Relaxed structures: Im-3m Li(111) on Pm-3m ScPd3(111)

4 cells of Li(111) on 3 of ScPd3(111), with [1-10] along [1-21]; the film is strained by −1.1% and −1.1% in the plane and +0.7% along its normal. The learned potential PET-MAD placed the film on the substrate, for up to three pairs of terminations. DFT then relaxed up to 6 Å on each side of the interface, with the rest of the substrate held and the rest of the film rigid, and the same atoms of each slab alone.

The interface (Li48Pd54Sc18), relaxed in r2SCAN+rVV10:
120
Lattice="0 9.714 0 -8.4126 -4.857 0 0 0 38.4" pbc="T T F"
Sc -5.612 -3.234 7.432
Pd -7.034 -0.817 7.359
Pd -4.192 -0.818 7.357
Pd -1.425 -0.817 7.359
Pd -5.611 1.642 7.356
Sc -2.808 1.623 7.432
Pd -0.003 1.642 7.356
Pd -6.997 4.039 7.357
Pd -4.229 4.04 7.359
Pd -1.388 4.039 7.357
Pd -2.807 6.499 7.356
Sc -0.003 6.481 7.432
Pd -7.014 -4.045 9.619
Pd -5.612 -1.614 9.619
Sc -2.81 -1.618 9.59
Pd -7.01 0.811 9.619
Pd -4.21 0.812 9.619
Pd -1.402 0.811 9.619
Sc -5.614 3.239 9.59
Pd -2.808 3.243 9.619
Sc -0.006 3.239 9.59
Pd -4.206 5.668 9.619
Pd -1.406 5.669 9.619
Pd -0.004 8.1 9.619
Pd -7.011 -2.429 11.896
Pd -4.206 -2.429 11.896
Sc -5.608 0 11.896
Pd -2.804 0 11.896
Sc 0 0 11.896
Pd -7.011 2.428 11.896
Pd -4.206 2.428 11.896
Pd -1.402 2.429 11.896
Pd -5.608 4.857 11.896
Sc -2.804 4.857 11.896
Pd 0 4.857 11.896
Pd -1.402 7.286 11.896
Sc -5.608 -3.238 14.186
Pd -7.011 -0.81 14.186
Pd -4.206 -0.81 14.186
Pd -1.402 -0.81 14.186
Pd -5.608 1.619 14.186
Sc -2.804 1.619 14.186
Pd 0 1.619 14.186
Pd -7.011 4.048 14.186
Pd -4.206 4.048 14.186
Pd -1.402 4.048 14.186
Pd -2.804 6.476 14.186
Sc 0 6.476 14.186
Pd -5.609 -1.637 16.457
Pd -7.016 0.809 16.469
Pd -4.185 0.816 16.47
Pd -1.413 0.814 16.471
Pd -8.406 3.22 16.468
Sc -5.608 3.231 16.48
Pd -2.797 3.215 16.471
Sc 0.001 3.24 16.482
Pd -6.991 5.663 16.459
Pd -4.208 5.673 16.459
Pd -1.387 5.671 16.468
Sc -2.796 8.092 16.483
Sc -5.566 -0.011 18.526
Sc -0.008 0.019 18.524
Sc -2.808 4.824 18.526
Pd -7.01 -2.456 18.793
Pd -4.212 -2.417 18.795
Pd -2.8 -0.029 18.837
Pd -7.014 2.396 18.834
Pd -4.218 2.438 18.83
Pd -1.371 2.429 18.839
Pd -5.576 4.854 18.796
Pd -0.007 4.873 18.836
Pd -1.369 7.281 18.841
Li -2.805 1.616 20.637
Li -5.601 6.471 20.737
Li -7.171 -0.955 20.777
Li -6.803 3.973 20.77
Li -2.862 6.676 20.781
Li -1.453 -0.828 21.025
Li -8.397 1.613 21.005
Li -5.591 1.666 21.019
Li -1.356 3.996 21.024
Li -8.397 -3.276 21.42
Li -4.197 -0.797 21.403
Li -4.17 4.059 21.442
Li -6.82 -0.634 23.346
Li -2.661 1.582 23.269
Li -2.522 6.325 23.342
Li -7.055 4.025 23.362
Li -5.439 6.483 23.66
Li -5.404 1.719 23.975
Li -1.21 3.924 24
Li -1.375 8.9 23.994
Li -8.205 -3.26 24.907
Li -4.102 -0.855 24.893
Li -4.077 4.108 24.901
Li -8.254 1.612 24.98
Li -6.853 -0.809 26.165
Li -2.647 1.619 26.165
Li -6.853 4.048 26.165
Li -2.647 6.476 26.165
Li -5.448 1.618 27.042
Li -1.242 4.047 27.042
Li -5.448 6.475 27.042
Li -1.242 8.904 27.042
Li -8.25 -3.238 28.173
Li -4.044 -0.809 28.173
Li -8.25 1.619 28.173
Li -4.044 4.048 28.173
Li -6.848 -0.81 29.206
Li -2.642 1.618 29.206
Li -6.848 4.047 29.206
Li -2.642 6.475 29.206
Li -5.445 1.62 29.889
Li -1.239 4.049 29.889
Li -5.445 6.477 29.889
Li -1.239 8.906 29.889
Li -8.248 -3.237 31.229
Li -4.042 -0.809 31.229
Li -8.248 1.62 31.229
Li -4.042 4.048 31.229

The strained slab of Im-3m Li(111) alone (Li48), relaxed in r2SCAN+rVV10:
48
Lattice="0 9.714 0 -8.4126 -4.857 0 0 0 25.6" pbc="T T F"
Li -6.856 -0.809 7.086
Li -2.65 1.619 7.086
Li -6.856 4.048 7.086
Li -2.65 6.476 7.086
Li -5.451 1.623 8.352
Li -1.245 4.051 8.352
Li -5.451 6.48 8.352
Li -1.245 8.908 8.352
Li -8.257 -3.239 9.069
Li -4.051 -0.81 9.069
Li -8.257 1.618 9.069
Li -4.051 4.047 9.069
Li -6.857 -0.815 10.187
Li -2.651 1.613 10.187
Li -6.857 4.042 10.187
Li -2.651 6.47 10.187
Li -5.452 1.614 11.273
Li -1.246 4.043 11.273
Li -5.452 6.471 11.273
Li -1.246 8.9 11.273
Li -8.256 -3.245 12.204
Li -4.049 -0.816 12.204
Li -8.256 1.612 12.204
Li -4.049 4.041 12.204
Li -6.854 -0.819 13.324
Li -2.647 1.609 13.324
Li -6.854 4.038 13.324
Li -2.647 6.466 13.324
Li -5.449 1.608 14.201
Li -1.242 4.037 14.201
Li -5.449 6.466 14.201
Li -1.242 8.894 14.201
Li -8.251 -3.248 15.332
Li -4.045 -0.819 15.332
Li -8.251 1.609 15.332
Li -4.045 4.038 15.332
Li -6.849 -0.82 16.365
Li -2.643 1.608 16.365
Li -6.849 4.037 16.365
Li -2.643 6.465 16.365
Li -5.446 1.61 17.048
Li -1.239 4.039 17.048
Li -5.446 6.467 17.048
Li -1.239 8.896 17.048
Li -8.249 -3.247 18.388
Li -4.042 -0.819 18.388
Li -8.249 1.61 18.388
Li -4.042 4.038 18.388
